Relaxed surfaces of HfTa5C4 (C2/m)

Miller indices refer to the conventional cell with roughly a = 13.8 Å, b = 3.1 Å, c = 6.3 Å, beta = 104.0°. A slab's termination, or an adsorbate's site, needn't be the most stable one. Unless it was free, the lattice is the bulk crystal's, which may come from another functional.

A (100) slab with F added as an adsorbate (C16FHf4Ta20), relaxed in r2SCAN with the first 20 atoms held:
41
Lattice="6.2638 0 0 0 6.286 0 0 0 26.173" pbc="T T F"
C 0 2.982 6.144
C 3.132 2.982 6.144
Ta 1.566 1.48 6.37
Ta 4.698 1.48 6.37
Ta 1.566 4.481 6.395
Ta 4.698 4.481 6.395
C 1.566 1.355 8.458
C 4.698 1.355 8.458
Hf 0 2.967 8.542
Hf 3.132 2.967 8.542
C 1.566 4.576 8.517
C 4.698 4.576 8.517
Ta 0 6.11 8.568
Ta 3.132 6.11 8.568
Ta 1.566 1.43 10.713
Ta 4.698 1.43 10.713
Ta 1.566 4.485 10.741
Ta 4.698 4.485 10.741
C 0 2.953 10.772
C 3.132 2.953 10.772
C 1.567 1.328 12.898
C 4.697 1.328 12.898
Ta 0 6.078 12.948
Ta 3.132 6.077 12.937
Ta 0 2.857 12.967
Ta 3.132 2.858 12.962
Hf 1.559 1.314 15.122
Hf 4.705 1.314 15.122
C 3.132 5.995 15.144
C 0 2.916 15.215
C 3.132 2.92 15.203
Ta 1.558 4.457 15.152
Ta 4.706 4.457 15.152
C 0 6 15.162
Ta 3.132 6.096 17.232
Ta 0 2.829 17.332
Ta 3.132 2.8 17.258
Ta 0 6.057 17.315
C 1.545 1.303 17.508
C 4.719 1.302 17.508
F 6.263 4.453 18.687
